Relaxed surfaces of ReMo2Pt3 (Pmma)

Miller indices refer to the conventional cell with roughly a = 4.5 Å, b = 8.2 Å, c = 4.9 Å. A slab's termination, or an adsorbate's site, needn't be the most stable one. Unless it was free, the lattice is the bulk crystal's, which may come from another functional.

A (001) slab (8 Mo, 12 Pt and 4 Re atoms), relaxed in r2SCAN:
24
Lattice="4.4627 0 0 0 8.1836 0 0 0 22.8628" pbc="T T F"
Pt 3.347 1.354 7.456
Pt 3.347 4.092 7.452
Pt 3.347 6.83 7.456
Mo 1.116 2.711 8.113
Mo 1.116 5.472 8.113
Re 1.116 0 8.17
Re 3.347 0 9.713
Mo 3.347 2.722 9.765
Mo 3.347 5.461 9.765
Pt 1.116 1.351 10.635
Pt 1.116 4.092 10.604
Pt 1.116 6.832 10.635
Pt 3.347 1.351 12.228
Pt 3.347 6.832 12.228
Pt 3.347 4.092 12.259
Re 1.116 0 13.15
Mo 1.116 2.722 13.097
Mo 1.116 5.461 13.097
Re 3.347 0 14.693
Mo 3.347 2.711 14.75
Mo 3.347 5.472 14.75
Pt 1.116 1.354 15.407
Pt 1.116 4.092 15.411
Pt 1.116 6.83 15.407

A (001) slab with H2O added as an adsorbate (2 H, 16 Mo, 1 O, 24 Pt and 8 Re atoms), relaxed in r2SCAN with the first 24 atoms held:
51
Lattice="-8.9254 0 0 -4.4627 -8.1836 0 0 0 22.8628" pbc="T T F"
Pt -10.041 -6.83 6.206
Pt -5.578 -6.83 6.206
Pt -10.041 -4.092 6.202
Pt -5.578 -4.092 6.202
Pt -5.578 -1.354 6.206
Pt -1.116 -1.354 6.206
Mo -7.81 -5.472 6.863
Mo -3.347 -5.472 6.863
Mo -7.81 -2.711 6.863
Mo -3.347 -2.711 6.863
Re -7.81 0 6.92
Re -3.347 0 6.92
Mo -10.041 -5.461 8.515
Mo -5.578 -5.461 8.515
Mo -10.041 -2.722 8.515
Mo -5.578 -2.722 8.515
Re -5.578 0 8.463
Re -1.116 0 8.463
Pt -12.272 -6.832 9.385
Pt -7.81 -6.832 9.385
Pt -7.81 -4.092 9.354
Pt -3.347 -4.092 9.354
Pt -7.81 -1.351 9.385
Pt -3.347 -1.351 9.385
Pt -10.041 -6.828 10.983
Pt -5.578 -6.831 10.98
Pt -10.041 -4.095 11.018
Pt -5.578 -4.095 11.01
Pt -1.116 -1.353 10.972
Pt -5.578 -1.348 10.969
Mo -7.811 -2.721 11.836
Mo -3.346 -2.721 11.836
Mo -7.826 -5.462 11.858
Mo -3.331 -5.462 11.858
Re -7.807 -0.002 11.892
Re -3.35 -0.002 11.892
Re -10.041 -8.162 13.418
Re -1.116 -0.025 13.426
Mo -5.578 -5.472 13.478
Mo -10.041 -2.734 13.493
Mo -5.578 -2.676 13.489
Mo -10.041 -5.458 13.615
Pt -12.324 -6.842 14.161
Pt -7.759 -6.842 14.161
Pt -7.762 -4.076 14.16
Pt -3.395 -4.076 14.16
Pt -7.813 -1.352 14.158
Pt -3.344 -1.352 14.158
O -10.041 -5.418 15.973
H -10.813 -5.969 16.189
H -9.269 -5.969 16.189

A (001) slab with H2O added as an adsorbate (2 H, 16 Mo, 1 O, 24 Pt and 8 Re atoms), relaxed in r2SCAN with the first 24 atoms held:
51
Lattice="-8.9254 0 0 -4.4627 -8.1836 0 0 0 22.8628" pbc="T T F"
Pt -10.041 -6.83 6.206
Pt -5.578 -6.83 6.206
Pt -10.041 -4.092 6.202
Pt -5.578 -4.092 6.202
Pt -5.578 -1.354 6.206
Pt -1.116 -1.354 6.206
Mo -7.81 -5.472 6.863
Mo -3.347 -5.472 6.863
Mo -7.81 -2.711 6.863
Mo -3.347 -2.711 6.863
Re -7.81 0 6.92
Re -3.347 0 6.92
Mo -10.041 -5.461 8.515
Mo -5.578 -5.461 8.515
Mo -10.041 -2.722 8.515
Mo -5.578 -2.722 8.515
Re -5.578 0 8.463
Re -1.116 0 8.463
Pt -12.272 -6.832 9.385
Pt -7.81 -6.832 9.385
Pt -7.81 -4.092 9.354
Pt -3.347 -4.092 9.354
Pt -7.81 -1.351 9.385
Pt -3.347 -1.351 9.385
Pt -10.041 -6.832 10.978
Pt -5.578 -6.832 10.978
Pt -10.041 -4.092 11.009
Pt -5.578 -4.092 11.008
Pt -5.578 -1.351 10.978
Pt -1.116 -1.352 10.978
Mo -7.809 -5.463 11.846
Mo -3.347 -5.463 11.846
Mo -7.809 -2.721 11.846
Mo -3.347 -2.721 11.846
Re -7.81 0 11.908
Re -3.347 0 11.908
Re -10.041 -8.179 13.433
Re -1.116 -0.005 13.433
Mo -10.041 -5.471 13.5
Mo -5.578 -5.465 13.499
Mo -10.041 -2.712 13.5
Mo -5.578 -2.719 13.499
Pt -12.275 -6.829 14.162
Pt -7.807 -6.829 14.162
Pt -7.809 -4.092 14.163
Pt -3.347 -4.092 14.163
Pt -7.807 -1.354 14.162
Pt -3.35 -1.354 14.162
H -10.796 -4.092 16.629
H -9.286 -4.092 16.629
O -10.041 -4.092 17.229

A (001) slab with NH3 added as an adsorbate (3 H, 16 Mo, 1 N, 24 Pt and 8 Re atoms), relaxed in r2SCAN with the first 24 atoms held:
52
Lattice="-8.9254 0 0 -4.4627 -8.1836 0 0 0 22.8628" pbc="T T F"
Pt -10.041 -6.83 6.206
Pt -5.578 -6.83 6.206
Pt -10.041 -4.092 6.202
Pt -5.578 -4.092 6.202
Pt -5.578 -1.354 6.206
Pt -1.116 -1.354 6.206
Mo -7.81 -5.472 6.863
Mo -3.347 -5.472 6.863
Mo -7.81 -2.711 6.863
Mo -3.347 -2.711 6.863
Re -7.81 0 6.92
Re -3.347 0 6.92
Mo -10.041 -5.461 8.515
Mo -5.578 -5.461 8.515
Mo -10.041 -2.722 8.515
Mo -5.578 -2.722 8.515
Re -5.578 0 8.463
Re -1.116 0 8.463
Pt -12.272 -6.832 9.385
Pt -7.81 -6.832 9.385
Pt -7.81 -4.092 9.354
Pt -3.347 -4.092 9.354
Pt -7.81 -1.351 9.385
Pt -3.347 -1.351 9.385
Pt -10.037 -6.831 10.977
Pt -5.583 -6.831 10.977
Pt -10.05 -4.089 11.012
Pt -5.57 -4.089 11.012
Pt -5.591 -1.352 10.982
Pt -1.103 -1.352 10.982
Mo -7.81 -5.453 11.84
Re -12.272 -8.143 11.928
Mo -3.347 -5.49 11.857
Mo -7.81 -2.729 11.851
Mo -3.347 -2.711 11.851
Re -3.347 -0.011 11.899
Re -5.557 -0.016 13.422
Re -1.137 -0.016 13.422
Mo -10.028 -5.465 13.485
Mo -5.591 -5.465 13.485
Mo -10.04 -2.721 13.502
Mo -5.579 -2.721 13.502
Pt -12.272 -6.844 14.229
Pt -7.81 -6.832 14.168
Pt -7.81 -4.098 14.169
Pt -3.347 -4.087 14.154
Pt -7.81 -1.369 14.16
Pt -3.347 -1.357 14.17
N -12.272 -6.827 16.458
H -11.447 -7.308 16.794
H -4.173 -7.308 16.794
H -3.347 -5.88 16.819

A (001) slab with NH3 added as an adsorbate (3 H, 16 Mo, 1 N, 24 Pt and 8 Re atoms), relaxed in r2SCAN with the first 24 atoms held:
52
Lattice="-8.9254 0 0 -4.4627 -8.1836 0 0 0 22.8628" pbc="T T F"
Pt -10.041 -6.83 6.206
Pt -5.578 -6.83 6.206
Pt -10.041 -4.092 6.202
Pt -5.578 -4.092 6.202
Pt -5.578 -1.354 6.206
Pt -1.116 -1.354 6.206
Mo -7.81 -5.472 6.863
Mo -3.347 -5.472 6.863
Mo -7.81 -2.711 6.863
Mo -3.347 -2.711 6.863
Re -7.81 0 6.92
Re -3.347 0 6.92
Mo -10.041 -5.461 8.515
Mo -5.578 -5.461 8.515
Mo -10.041 -2.722 8.515
Mo -5.578 -2.722 8.515
Re -5.578 0 8.463
Re -1.116 0 8.463
Pt -12.272 -6.832 9.385
Pt -7.81 -6.832 9.385
Pt -7.81 -4.092 9.354
Pt -3.347 -4.092 9.354
Pt -7.81 -1.351 9.385
Pt -3.347 -1.351 9.385
Pt -10.041 -6.834 10.975
Pt -5.578 -6.827 10.983
Pt -10.041 -4.096 11.018
Pt -5.578 -4.095 11.01
Pt -5.578 -1.352 10.97
Pt -1.116 -1.351 10.967
Mo -7.813 -2.721 11.835
Mo -3.343 -2.721 11.835
Mo -7.832 -5.463 11.861
Mo -3.325 -5.463 11.862
Re -7.808 0 11.893
Re -3.349 0 11.893
Re -10.041 -8.13 13.414
Re -1.116 -0.067 13.428
Mo -5.578 -5.441 13.473
Mo -10.041 -2.719 13.488
Mo -5.578 -2.698 13.492
Mo -10.042 -5.508 13.666
Pt -12.362 -6.846 14.165
Pt -7.72 -6.845 14.164
Pt -7.774 -4.072 14.163
Pt -3.382 -4.071 14.164
Pt -7.786 -1.355 14.159
Pt -3.371 -1.354 14.159
N -10.045 -5.504 15.974
H -9.937 -6.454 16.315
H -10.917 -5.127 16.338
H -9.281 -4.94 16.339

A (001) slab with NH3 added as an adsorbate (3 H, 16 Mo, 1 N, 24 Pt and 8 Re atoms), relaxed in r2SCAN with the first 24 atoms held:
52
Lattice="-8.9254 0 0 -4.4627 -8.1836 0 0 0 22.8628" pbc="T T F"
Pt -10.041 -6.83 6.206
Pt -5.578 -6.83 6.206
Pt -10.041 -4.092 6.202
Pt -5.578 -4.092 6.202
Pt -5.578 -1.354 6.206
Pt -1.116 -1.354 6.206
Mo -7.81 -5.472 6.863
Mo -3.347 -5.472 6.863
Mo -7.81 -2.711 6.863
Mo -3.347 -2.711 6.863
Re -7.81 0 6.92
Re -3.347 0 6.92
Mo -10.041 -5.461 8.515
Mo -5.578 -5.461 8.515
Mo -10.041 -2.722 8.515
Mo -5.578 -2.722 8.515
Re -5.578 0 8.463
Re -1.116 0 8.463
Pt -12.272 -6.832 9.385
Pt -7.81 -6.832 9.385
Pt -7.81 -4.092 9.354
Pt -3.347 -4.092 9.354
Pt -7.81 -1.351 9.385
Pt -3.347 -1.351 9.385
Pt -10.041 -6.834 10.991
Pt -5.578 -6.838 10.978
Pt -10.041 -4.095 11.001
Pt -5.579 -4.089 11.001
Pt -5.578 -1.349 10.991
Pt -1.116 -1.345 10.978
Mo -7.815 -5.46 11.833
Mo -3.342 -5.461 11.832
Mo -7.805 -2.723 11.832
Mo -3.352 -2.723 11.833
Re -7.788 0 11.922
Re -3.368 0 11.918
Re -1.116 0 13.393
Mo -10.043 -5.488 13.485
Mo -5.579 -5.427 13.489
Mo -10.041 -2.756 13.489
Mo -5.58 -2.695 13.485
Re -5.578 0 13.602
Pt -12.336 -6.805 14.164
Pt -7.747 -6.805 14.161
Pt -7.811 -4.093 14.159
Pt -3.348 -4.091 14.159
Pt -7.873 -1.378 14.164
Pt -3.284 -1.379 14.161
N -5.586 0 15.858
H -9.572 -7.358 16.214
H -5.109 -0.825 16.214
H -6.542 0 16.212
